Relaxed structures: amorphous SiO2/HfO2 with an oxide layer of 50% Al and 50% Mo

Each slab has the added oxide between SiO2 below and HfO2 above. Learned potentials melted, quenched and relaxed it. DFT then relaxed only its middle, for up to 12 steps.

A slab (Al4Hf24Mo4O114Si24), relaxed in r2SCAN:
170
Lattice="10.5 0 0 0 10.5 0 0 0 30" pbc="T T F"
O 4.682 3.587 5.388
O 3.889 1.062 5.472
O 7.399 4.626 5.5
O 5.248 6.187 5.466
O 4.439 8.883 5.562
O 2.062 2.992 5.825
O 0.279 1.008 5.905
Si 5.783 4.693 5.883
Si 3.622 2.554 6.111
O 9.86 3.636 6.076
O 9.553 6.292 6.234
O 8.658 9.953 6.161
Si 5.192 7.603 6.26
Si 4.602 10.347 6.27
O 6.201 0.14 6.437
Si 0.587 2.57 6.397
Si 8.778 4.847 6.401
O 6.732 8.081 6.537
O 0.325 8.695 6.672
Si 10.162 10.208 6.702
Si 7.301 9.563 6.94
Si 10.303 7.266 7.326
O 5.727 4.439 7.476
O 4.367 7.405 7.631
O 3.867 2.398 7.731
O 4.069 10.345 7.815
O 8.222 4.952 7.947
O 1.017 6.368 7.942
O 0.714 2.523 8.012
O 10.142 0.188 8.256
O 7.586 9.566 8.543
Si 6.739 4.906 8.634
O 9.318 7.638 8.57
Si 4.22 1.172 8.757
Si 10.347 1.604 9.024
Si 4.479 6.776 9.104
O 3.223 5.738 9.282
O 5.973 6.178 9.259
Si 1.615 5.976 9.399
O 9.047 2.392 9.476
Si 8.428 8.61 9.544
O 5.604 1.453 9.593
O 6.851 3.856 9.818
O 3.179 1.308 9.957
O 0.929 4.66 10.09
O 4.245 7.916 10.189
O 0.744 1.029 10.284
O 1.245 7.241 10.364
Si 8.152 3.243 10.521
O 7.311 7.969 10.57
O 9.377 9.428 10.573
Si 2.174 0.637 10.996
Si 6.095 1.351 11.15
O 8.985 4.477 11.148
O 2.888 9.703 11.341
O 6.359 10.305 11.332
O 7.48 2.141 11.495
Si 0.085 4.501 11.491
Si 3.787 8.379 11.662
Si 6.723 8.83 11.841
Si 1.162 7.228 11.996
O 0.246 3.073 12.201
Si 9.511 9.455 12.2
O 5.129 1.886 12.412
O 0.522 5.782 12.387
O 5.258 8.364 12.44
O 1.986 1.232 12.486
O 2.729 7.41 12.458
O 0.201 8.398 12.573
O 9.927 0.442 12.673
O 5.987 4.364 12.729
O 8.044 8.995 12.812
Si 0.493 1.655 12.98
Mo 5.581 3.119 13.771
O 0.445 1.928 14.53
O 6.933 2.261 14.569
O 4.051 3.109 14.931
O 0.567 4.887 15.085
O 6.1 4.662 15.185
O 8.615 6.37 15.282
Al 0.246 3.283 15.542
O 5.973 7.441 15.815
Mo 6.942 6.068 15.888
Al 10.236 6.051 16.003
Al 7.677 2.052 16.199
O 9.138 3.087 16.27
O 0.474 7.643 16.342
O 1.696 2.964 16.657
Mo 3.405 3.293 16.69
O 2.731 9.27 16.737
O 7.521 0.491 16.91
O 3.62 4.872 17.369
Mo 1.277 8.813 17.457
O 9.996 5.267 17.594
O 7.261 5.578 17.596
O 0.215 10.234 17.578
O 7.099 2.857 17.7
O 4.072 2.08 17.792
Al 8.645 3.895 17.846
Hf 7.249 0.942 18.773
O 1.516 7.454 18.859
O 9.195 2.232 18.979
O 1.757 1.962 19.319
O 5.305 7.332 19.263
O 8.74 7.252 19.335
O 1.934 9.904 19.295
O 5.381 10.454 19.271
O 5.297 4.777 19.426
O 8.732 10.191 19.432
Hf 0.065 0.776 19.538
Hf 3.493 0.763 19.511
O 8.637 4.666 19.495
O 1.805 4.911 19.455
Hf 10.424 5.984 19.53
Hf 3.633 5.96 19.571
Hf 6.982 6.132 19.67
O 6.975 2.286 20.511
O 3.752 2.278 20.779
Hf 1.775 3.397 20.805
Hf 8.73 8.698 20.826
Hf 5.376 8.833 20.767
Hf 8.812 3.243 20.892
Hf 5.397 3.474 20.915
O 3.422 7.468 20.892
Hf 1.748 8.58 20.861
O 0.081 7.463 21.018
O 0.039 2.184 21.137
O 6.999 7.537 21.122
O 10.494 4.714 21.233
O 0.095 10.018 21.225
O 3.58 10.052 21.239
O 3.558 4.776 21.292
O 7.014 9.98 21.34
O 7.022 4.792 21.358
O 1.8 8.87 22.948
O 8.796 8.871 22.949
O 1.791 3.62 22.952
O 5.289 3.619 22.951
O 8.785 3.621 22.954
O 5.301 8.869 22.953
O 1.793 0.899 23.142
O 5.294 0.898 23.149
O 8.793 0.902 23.145
O 1.794 6.148 23.146
O 5.296 6.149 23.148
O 8.795 6.149 23.147
Hf 0.043 5.035 23.434
Hf 3.544 5.035 23.433
Hf 7.043 5.034 23.436
Hf 0.043 10.286 23.427
Hf 3.543 10.285 23.432
Hf 7.044 10.285 23.435
Hf 1.791 2.37 24.535
Hf 5.29 2.373 24.537
Hf 8.79 2.371 24.539
Hf 1.797 7.623 24.534
Hf 5.298 7.622 24.538
Hf 8.797 7.622 24.535
O 0.036 3.667 24.908
O 3.539 3.67 24.909
O 7.034 3.667 24.912
O 0.046 8.918 24.901
O 3.548 8.921 24.909
O 7.049 8.918 24.911
O 0.043 1.224 24.959
O 3.538 1.227 24.957
O 7.042 1.224 24.963
O 0.047 6.476 24.962
O 3.546 6.479 24.957
O 7.048 6.475 24.963

A slab (Al4Hf24Mo4O114Si24), relaxed in r2SCAN:
170
Lattice="10.5 0 0 0 10.5 0 0 0 30" pbc="T T F"
O 6.951 3.549 5.416
O 6.337 0.711 5.486
O 8.089 6.135 5.742
O 4.456 2.57 5.787
O 9.718 8.455 5.799
Si 6.037 2.273 5.928
O 7.079 8.586 5.968
O 1.895 8.942 5.95
O 0.237 0.528 6.093
Si 8.378 7.651 6.334
O 2.039 2.406 6.423
Si 7.242 4.876 6.388
Si 0.393 9.435 6.392
Si 6.135 9.835 6.407
O 3.613 6.975 6.478
O 4.548 9.423 6.457
O 5.799 5.492 6.782
Si 3.227 8.515 6.805
O 9.952 2.892 6.914
Si 0.662 1.818 6.999
Si 3.451 2.865 7.042
O 3.433 4.455 7.324
Si 4.321 5.8 7.348
O 6.229 2.314 7.525
O 8.01 4.345 7.733
O 8.595 7.397 7.921
O 6.647 10.227 7.905
O 0.296 9.447 8.005
Si 8.977 3.139 8.197
O 2.76 8.645 8.379
Si 6.831 1.205 8.526
O 3.767 2.085 8.46
O 0.946 1.65 8.61
O 8.358 1.677 8.628
O 4.397 6.359 8.845
Si 1.286 8.733 9.067
O 0.512 7.299 9.243
Si 9.377 7.416 9.299
O 9.447 3.618 9.67
Si 4.385 1.531 9.949
O 6.007 1.489 9.87
O 8.844 6.102 9.978
Si 0.772 0.93 10.081
O 8.951 8.754 10.093
O 1.332 9.877 10.204
Si 4.245 6.307 10.436
O 4.086 10.459 10.442
O 6.346 9.107 10.479
O 2.938 5.424 10.719
O 9.812 0.913 10.76
Si 9.268 4.788 10.769
O 1.621 1.896 11.017
O 5.653 5.895 11.116
O 3.856 7.855 11.063
Si 7.797 8.886 11.216
Si 4.89 9.251 11.186
O 4.028 2.428 11.255
O 0.265 4.882 11.321
O 7.997 4.789 11.862
Si 1.746 5.21 11.852
O 7.717 7.461 11.942
Si 2.645 2.39 12.152
Si 6.936 6.042 12.156
O 8.216 10.067 12.238
Si 9.401 0.689 12.313
O 2.274 3.886 12.626
O 1.661 6.606 12.609
Al 2.846 7.823 12.8
O 5.168 9.099 12.758
O 8.791 2.093 12.896
O 2.29 9.335 13.241
O 0.132 0.29 13.261
O 2.551 1.412 13.425
O 6.366 6.304 13.632
O 9.882 4.732 13.846
Si 1.64 0.125 13.935
O 3.913 6.949 13.931
Al 5.734 7.958 13.995
Mo 8.961 3.384 14.252
O 7.394 8.537 14.73
O 7.383 3.904 14.893
O 2.322 4.76 15.233
O 4.889 8.721 15.409
O 1.55 0.036 15.534
Mo 3.474 5.951 15.476
O 9.869 2.653 15.574
O 10.261 8.585 15.553
O 4.993 5.123 15.946
O 8.566 6.169 15.921
Mo 8.649 7.937 15.853
Hf 6.944 5.068 16.638
O 2.734 7.062 16.633
Al 0.468 9.892 16.757
O 6.333 10.425 17.039
O 6.304 7.268 17.109
Mo 5.407 8.884 17.092
O 9.725 0.538 17.209
Al 9.67 2.3 17.356
O 8.22 3.576 17.356
O 8.505 8.463 17.511
O 3.943 8.941 18.12
O 0.96 8.927 18.281
O 0.539 2.877 18.409
O 6.161 5.004 18.513
O 3.564 5.565 18.621
O 3.441 2.37 18.684
O 1.032 5.74 18.742
Hf 2.385 7.283 18.788
Hf 7.34 0.401 18.891
O 6.259 2.14 18.897
Hf 2.389 3.943 19.018
O 8.56 5.766 18.987
O 6.306 9.03 18.993
O 8.774 1.863 19.218
Hf 7.641 3.731 19.34
Hf 7.844 7.634 19.401
O 8.726 9.626 19.718
Hf 4.71 2.108 20.218
Hf 4.973 5.566 20.198
O 3.876 7.434 20.25
Hf 0.087 9.156 20.222
Hf 10.438 2.284 20.3
Hf 10.219 5.663 20.268
O 3.791 0.319 20.441
Hf 4.842 9.226 20.406
O 9.182 3.918 20.647
O 3.778 3.972 20.596
O 1.304 7.504 20.63
O 6.388 0.357 20.727
O 0.81 0.47 20.7
O 1.194 3.888 20.729
O 6.429 7.188 20.74
O 9.345 7.458 20.659
O 6.315 3.973 20.831
O 5.222 2.161 22.414
O 10.473 2.161 22.407
O 5.223 5.661 22.415
O 10.473 5.662 22.409
O 5.224 9.16 22.414
O 10.474 9.16 22.409
O 2.501 2.156 22.609
O 7.749 2.156 22.61
O 2.501 5.656 22.608
O 7.749 5.657 22.609
O 2.502 9.156 22.606
O 7.751 9.155 22.61
Hf 1.389 0.406 22.893
Hf 6.638 0.405 22.898
Hf 1.388 3.906 22.892
Hf 6.637 3.906 22.898
Hf 1.388 7.406 22.892
Hf 6.637 7.406 22.898
Hf 3.973 2.155 23.999
Hf 9.226 2.155 23.993
Hf 3.973 5.655 23.998
Hf 9.225 5.656 23.994
Hf 3.973 9.154 23.997
Hf 9.226 9.154 23.996
O 0.02 0.41 24.366
O 2.829 0.406 24.421
O 5.269 0.408 24.37
O 8.081 0.405 24.421
O 0.02 3.907 24.364
O 2.828 3.907 24.42
O 5.269 3.908 24.372
O 8.08 3.906 24.42
O 0.021 7.409 24.366
O 2.828 7.406 24.419
O 5.269 7.409 24.372
O 8.08 7.405 24.423

A slab (Al4Hf24Mo4O114Si24), relaxed in r2SCAN:
170
Lattice="10.5 0 0 0 10.5 0 0 0 30" pbc="T T F"
O 7.549 8.555 5.362
O 9.002 6.321 5.543
O 10.416 8.448 5.498
O 5.518 10.246 5.706
O 6.22 2.295 5.893
Si 8.935 7.883 5.903
O 3.552 1.296 6.003
O 8.865 1.651 6.086
O 2.268 9.375 6.115
O 0.997 1.225 6.231
O 2.024 6.709 6.155
O 0.493 4.634 6.301
Si 5.123 1.172 6.383
O 8.237 4.099 6.353
Si 1.264 8.144 6.402
Si 6.49 9.203 6.44
Si 2.34 0.419 6.637
Si 7.66 2.62 6.605
Si 9.44 5.14 6.571
Si 1.809 5.321 7.022
Si 10.136 1.412 7.056
O 3.163 4.462 7.324
O 5.609 8.139 7.296
O 8.773 8.165 7.511
O 7.305 10.165 7.489
O 9.89 0.076 7.935
O 5.156 1.197 8.021
O 9.471 5.821 8.049
O 0.75 8.021 7.951
O 10.246 2.674 8.085
O 2.434 0.303 8.247
O 7.465 2.416 8.209
Si 8.641 9.618 8.213
O 1.423 5.681 8.575
O 5.323 3.706 8.721
Si 4.047 4.688 8.716
O 4.529 6.225 8.727
Si 0.167 6.698 8.747
Si 5.025 7.752 8.772
Si 6.013 2.256 8.918
O 3.753 8.69 9.188
Si 2.883 9.97 9.521
Si 10.28 2.498 9.798
O 8.333 9.528 9.783
O 6.195 7.925 9.871
O 3.308 4.411 10.097
O 10.271 7.153 10.23
O 0.339 1.063 10.334
O 0.822 3.613 10.307
O 1.635 9.369 10.33
O 3.587 0.606 10.438
O 6.056 1.775 10.429
O 8.921 2.708 10.686
Si 7.236 8.787 10.745
Si 2.157 3.996 11.11
Si 0.81 10.358 11.312
O 8.147 7.796 11.645
Si 9.771 7.818 11.628
O 6.419 9.894 11.587
Si 6.113 0.967 11.83
Si 3.234 1.216 11.892
O 10.199 9.368 11.927
O 2.756 2.752 11.956
O 1.841 5.232 12.096
Si 8.666 2.537 12.315
O 1.936 0.36 12.413
O 7.316 1.661 12.626
O 4.682 1.109 12.652
O 10.403 6.929 12.818
O 9.895 1.712 12.997
O 8.5 3.948 13.065
Si 1.028 5.883 13.315
O 0.385 4.841 14.322
O 2.142 6.703 14.252
O 7.717 8.153 14.39
Al 9.242 4.363 14.565
Al 10.219 1.452 14.666
O 1.552 1.576 14.929
O 3.269 9.788 14.889
O 9.447 2.875 15.549
O 3.786 4.294 15.504
O 8.425 5.621 15.52
O 9.687 0.18 15.667
Mo 2.899 0.711 15.687
Mo 8.024 7.367 15.834
O 4.454 1.714 16.098
Mo 2.407 6.538 16.071
O 4.032 6.757 16.431
Mo 4.588 3.482 16.744
O 9.35 8.232 16.667
O 6.153 4.265 16.932
O 6.628 7.742 16.92
O 1.632 7.928 16.917
O 1.748 5.184 17.039
O 7.365 1.31 17.102
Al 8.846 2.23 17.057
Al 9.409 9.988 17.225
O 2.274 0.29 17.287
O 9.935 1.173 17.995
O 3.513 3.633 18.207
O 8.563 3.36 18.421
O 8.034 9.606 18.549
O 0.016 9.521 18.696
Hf 6.747 0.823 18.847
O 7.986 6.253 18.775
O 5.435 9.732 18.817
O 5.782 2.664 18.925
O 5.516 6.148 18.897
O 0.153 6.16 18.874
Hf 1.234 7.894 18.924
Hf 6.66 7.899 18.948
Hf 1.257 0.775 19.02
Hf 6.905 4.526 19.023
O 0.875 2.811 19.114
Hf 1.604 4.669 19.101
O 2.685 6.574 19.352
O 2.383 9.367 19.71
O 3.084 1.239 19.892
Hf 9.518 2.781 20.197
O 8.186 1.075 20.282
Hf 4.281 2.771 20.313
Hf 9.207 9.691 20.347
Hf 4.258 6.082 20.408
Hf 9.277 6.208 20.36
Hf 4.164 9.901 20.359
O 3.005 4.371 20.571
O 8.206 4.407 20.612
O 8.02 8.026 20.565
O 5.154 7.997 20.736
O 0.184 0.856 20.786
O 0.216 4.547 20.8
O 5.561 4.465 20.799
O 0.121 7.977 20.78
O 5.427 0.985 20.853
O 4.265 2.733 22.472
O 9.517 2.736 22.462
O 4.266 6.23 22.471
O 9.518 6.229 22.462
O 4.27 9.73 22.47
O 9.521 9.728 22.462
O 1.545 2.724 22.664
O 6.792 2.729 22.667
O 1.545 6.224 22.666
O 6.794 6.227 22.667
O 1.548 9.725 22.661
O 6.795 9.727 22.663
Hf 0.435 0.974 22.946
Hf 0.432 4.475 22.949
Hf 0.435 7.974 22.946
Hf 5.682 0.977 22.955
Hf 5.68 4.479 22.957
Hf 5.683 7.978 22.955
Hf 8.27 2.728 24.049
Hf 8.271 9.726 24.047
Hf 3.016 2.724 24.056
Hf 3.017 6.224 24.056
Hf 8.271 6.226 24.05
Hf 3.017 9.724 24.053
O 4.313 0.977 24.427
O 9.565 0.98 24.416
O 4.311 4.479 24.43
O 9.563 4.48 24.423
O 4.313 7.976 24.427
O 9.565 7.976 24.418
O 1.871 0.972 24.477
O 7.126 0.977 24.477
O 1.87 4.472 24.479
O 7.123 4.477 24.48
O 1.871 7.976 24.477
O 7.125 7.979 24.478

A slab (Al4Hf24Mo4O114Si24), relaxed in r2SCAN:
170
Lattice="10.5 0 0 0 10.5 0 0 0 30" pbc="T T F"
O 5.884 4.93 5.427
O 6.747 2.186 5.514
O 7.482 9.965 5.58
O 4.007 6.961 5.712
O 6.456 7.503 5.725
O 4.28 2.982 5.876
O 2.08 8.963 5.92
O 2.395 1.121 5.996
O 1.597 6.34 6.049
Si 5.82 3.424 6.083
O 1.711 3.65 6.08
Si 5.43 6.338 6.155
Si 7.099 0.85 6.38
Si 2.645 7.499 6.401
O 8.898 7.745 6.438
Si 7.484 8.54 6.391
Si 2.865 2.581 6.516
O 9.919 5.189 6.499
Si 1.023 4.974 6.691
Si 1.762 10.338 6.75
O 0.201 0.15 7.08
O 5.765 0.5 7.28
Si 9.241 6.435 7.328
O 8.332 1.097 7.4
O 6.34 3.605 7.624
O 5.428 6.012 7.77
O 7.07 8.876 7.939
O 7.943 5.783 8.02
O 2.886 7.628 8.006
O 3.097 2.569 8.116
Si 9.657 0.679 8.21
O 2.472 10.2 8.194
O 1.308 4.886 8.293
Si 6.574 5.019 8.407
O 10.321 6.966 8.45
Si 6.027 9.979 8.53
Si 3.154 8.936 8.928
O 10.076 2.051 9.005
O 4.735 9.194 9.058
Si 0.565 5.871 9.397
O 9.485 10.015 9.373
O 3.616 4.79 9.519
Si 3.296 3.196 9.56
O 6.622 0.219 9.813
O 6.492 4.71 9.966
O 4.653 2.653 10.293
O 1.932 2.782 10.322
Si 0.452 2.156 10.43
O 1.721 6.376 10.358
O 2.506 8.93 10.392
O 9.956 5.293 10.458
Si 3.185 5.793 10.716
Si 5.934 3.506 10.885
O 4.113 7.061 11.004
Si 9.754 10.168 10.987
O 0.517 0.673 11.065
O 7.084 2.414 11.111
Si 6.958 0.813 11.264
O 10.201 3.027 11.572
O 8.425 0.303 11.676
Si 10.032 4.584 11.924
O 3.077 4.823 12.008
O 10.058 8.916 11.989
Mo 3.243 8.49 12.085
O 5.565 4.195 12.299
O 5.87 0.366 12.401
O 3.117 10.239 12.554
O 1.959 7.615 12.827
O 8.68 4.715 12.854
O 0.701 5.188 12.895
Si 4.087 4.032 12.985
O 3.741 2.482 13.132
O 4.732 8.284 13.093
Al 4.299 0.883 13.175
O 7.851 8.442 13.379
Si 9.413 8.759 13.489
O 7.068 2.565 14.006
Hf 6.196 9.226 14.097
O 10.163 7.472 14.248
Mo 7.89 3.984 14.396
O 4.043 4.766 14.404
Mo 1.052 6.313 14.391
O 9.642 9.997 14.507
O 4.78 0.289 14.775
O 2.421 6.935 15.144
O 6.755 5.11 15.154
O 7.241 0.068 15.435
O 9.055 3.51 15.647
O 5.916 8.122 15.638
O 0.624 5.114 15.659
Si 8.805 10.223 15.917
Hf 4.892 4.67 16.137
Hf 5.613 0.964 16.462
O 5.682 2.898 16.524
O 9.314 0.976 16.725
O 8.807 8.886 16.784
O 3.068 4.363 16.995
Al 1.311 4.307 17.098
Al 9.393 2.593 17.208
O 3.732 1.318 17.433
O 4.839 6.156 17.54
Hf 5.48 8.119 17.496
O 3.696 8.981 17.497
O 0.557 2.868 17.748
O 6.162 10.315 18.091
O 8.226 3.235 18.318
Al 8.721 8.454 18.462
O 1.169 5.098 18.644
O 7.143 7.552 18.577
O 1.703 0.103 18.823
Hf 3.336 5.327 18.942
Mo 3.029 1.427 19.039
O 9.872 7.321 19.027
O 2.421 7.095 19.091
O 3.053 3.205 19.314
Hf 3.051 8.913 19.321
O 9.095 9.888 19.486
O 4.923 8.476 19.831
O 4.258 0.527 19.947
Hf 8.252 3.378 20.221
Hf 0.886 3.488 20.156
O 4.751 5.655 20.175
Hf 0.649 6.608 20.191
Hf 6.361 10.327 20.177
O 9.878 2.021 20.312
Hf 0.178 0.117 20.363
O 9.882 4.728 20.441
Hf 6.299 6.805 20.352
O 1.826 1.609 20.745
O 7.169 1.594 20.706
O 1.431 8.754 20.714
O 2.059 5.085 20.848
O 7.32 5.128 20.769
O 7.21 8.681 20.886
O 0.653 3.384 22.442
O 5.904 3.384 22.436
O 0.655 6.883 22.431
O 5.907 6.884 22.429
O 0.657 10.397 22.432
O 5.908 10.394 22.434
O 3.178 3.383 22.636
O 8.429 3.388 22.639
O 3.178 6.881 22.62
O 8.429 6.889 22.627
O 3.182 10.387 22.623
O 8.432 10.391 22.63
Hf 2.062 1.634 22.922
Hf 7.314 1.638 22.924
Hf 2.061 5.131 22.921
Hf 7.314 5.137 22.919
Hf 2.066 8.635 22.909
Hf 7.316 8.639 22.917
Hf 4.649 3.382 24.019
Hf 9.897 3.386 24.025
Hf 4.646 6.882 24.009
Hf 9.898 6.887 24.014
Hf 4.648 10.384 24.013
Hf 9.901 10.388 24.017
O 0.69 1.634 24.396
O 3.498 1.63 24.448
O 5.938 1.636 24.393
O 0.688 5.139 24.393
O 3.499 5.137 24.445
O 5.937 5.136 24.385
O 8.748 5.142 24.447
O 0.689 8.639 24.376
O 3.499 8.632 24.434
O 5.937 8.635 24.381
O 8.75 8.638 24.445
O 8.75 1.637 24.453

A slab (Al4Hf24Mo4O114Si24), relaxed in r2SCAN:
170
Lattice="10.5 0 0 0 10.5 0 0 0 30" pbc="T T F"
O 0.84 8.941 5.349
O 9.098 7.178 5.591
O 3.725 9.862 5.612
O 5.346 7.885 5.668
O 6.382 10.398 5.803
O 1.665 0.791 5.915
O 8.989 4.465 5.853
O 8.192 1.866 6.008
O 4.191 5.452 6.044
O 2.261 3.598 6.08
O 6.791 5.821 6.069
Si 9.937 8.491 6.128
Si 2.143 9.735 6.053
Si 5.168 9.394 6.236
O 8.937 9.77 6.217
Si 8.383 5.905 6.338
Si 7.77 0.373 6.516
Si 5.375 6.476 6.466
Si 1.586 2.216 6.678
Si 9.028 3.075 6.705
O 0.037 2.566 6.884
Si 2.922 4.879 6.872
O 1.899 6.135 7.111
O 2.336 8.826 7.414
O 10.449 7.977 7.582
Si 1.474 7.513 7.891
O 5.347 9.317 7.864
O 8.534 5.994 7.963
O 7.542 0.557 8.112
O 2.355 1.893 8.064
O 5.153 6.781 8.063
O 8.458 3.424 8.203
O 3.437 4.273 8.303
Si 5.214 8.133 8.979
Si 2.932 2.97 9.118
Si 8.52 4.809 9.073
O 1.688 7.095 9.396
O 3.984 1.785 9.736
Si 7.495 0.618 9.757
O 9.999 4.686 9.759
O 4.046 9.128 9.771
O 6.023 0.139 10.21
Si 4.39 0.22 10.236
O 1.853 3.506 10.186
O 6.258 7.832 10.171
O 7.483 5.08 10.266
O 8.727 10.183 10.293
O 7.604 1.996 10.67
O 9.962 7.836 10.722
Si 0.966 7.191 10.805
Si 0.575 4.243 10.887
Si 9.212 9.124 11.423
O 1.002 5.729 11.525
O 1.872 8.203 11.649
O 3.828 0.249 11.749
O 3.869 5.094 11.653
Si 6.374 7.919 11.811
Si 7.574 5.27 11.881
O 5.305 2.64 12.004
Si 6.927 2.373 12.118
O 0.024 3.329 12.067
O 7.827 8.623 12.142
O 6.489 6.37 12.318
O 9.02 5.854 12.411
O 5.076 8.558 12.523
O 10.377 9.693 12.466
O 7.461 3.838 12.58
Mo 4.062 3.816 12.738
Si 1.268 8.93 12.954
Si 4.117 9.804 13.03
O 2.491 3.068 13.136
O 7.133 1.285 13.288
Al 0.759 3.074 13.64
O 2.594 9.545 13.623
Mo 10.098 6.213 13.849
O 0.695 7.681 13.88
O 4.964 0.053 14.148
O 4.673 4.473 14.242
O 0.462 4.782 14.346
Si 6.272 0.881 14.653
O 0.316 1.98 14.837
O 8.992 6.606 15.05
O 5.673 2.171 15.42
O 7.117 0.13 15.779
O 2.541 3.13 16.165
Hf 4.481 3.544 16.196
O 8.549 4.459 16.339
O 2.023 0.133 16.544
O 3.446 5.434 16.539
O 6.823 6.955 16.547
Hf 1.09 1.808 16.647
O 4.076 8.291 16.576
O 5.867 4.597 17.151
Mo 8.168 5.893 17.154
Hf 4.861 6.669 17.189
Al 3.26 9.66 17.309
O 4.606 0.277 17.633
Hf 6.458 0.536 17.65
O 9.666 6.762 17.616
Al 2.378 4.503 17.661
O 9.962 1.112 17.829
O 0.804 3.782 17.934
O 3.843 3.412 18.334
O 7.149 9.562 18.688
O 2.616 8.866 18.792
O 6.719 2.258 18.853
O 7.537 5.431 18.856
O 2.092 5.88 18.903
O 1.711 1.614 18.955
O 0.223 9.398 18.981
O 4.824 6.044 19.107
Hf 5.658 4.146 19.19
Hf 0.533 7.309 19.291
Mo 0.138 0.6 19.41
Al 0.331 3.932 19.628
O 9.713 2.631 19.984
O 10.091 5.485 19.982
O 9.251 7.78 20.289
O 9.174 0.316 20.549
Hf 3.006 2.305 20.482
Hf 7.77 9.211 20.517
O 4.034 0.636 20.563
Hf 7.889 2.099 20.575
Hf 3.3 6.007 20.606
Hf 3.108 9.386 20.629
O 4.247 4.022 20.732
Hf 8.263 6.002 20.667
O 1.555 3.818 20.924
O 7.046 4.022 20.924
O 1.418 0.398 21.027
O 6.87 7.447 21.04
O 1.546 7.455 20.995
O 4.13 7.718 20.969
O 6.776 0.468 21.093
O 2.702 2.232 22.687
O 7.95 2.243 22.679
O 2.704 5.738 22.686
O 7.954 5.729 22.678
O 2.7 9.234 22.686
O 7.948 9.231 22.678
O 0.176 2.236 22.873
O 5.424 2.236 22.873
O 0.179 5.737 22.878
O 5.427 5.735 22.871
O 0.174 9.236 22.873
O 5.423 9.236 22.874
Hf 1.293 0.486 23.169
Hf 6.54 0.486 23.162
Hf 1.296 3.986 23.169
Hf 6.547 3.985 23.164
Hf 1.295 7.487 23.171
Hf 6.543 7.486 23.161
Hf 3.962 2.234 24.269
Hf 9.209 2.235 24.263
Hf 3.964 5.734 24.267
Hf 9.208 5.733 24.265
Hf 3.958 9.234 24.27
Hf 9.207 9.234 24.262
O 2.667 0.484 24.641
O 7.917 0.487 24.627
O 2.672 3.987 24.639
O 7.92 3.987 24.64
O 2.67 7.487 24.642
O 7.918 7.483 24.631
O 5.11 0.485 24.694
O 10.357 0.485 24.691
O 5.114 3.984 24.692
O 10.361 3.983 24.693
O 5.112 7.484 24.69
O 10.359 7.487 24.694
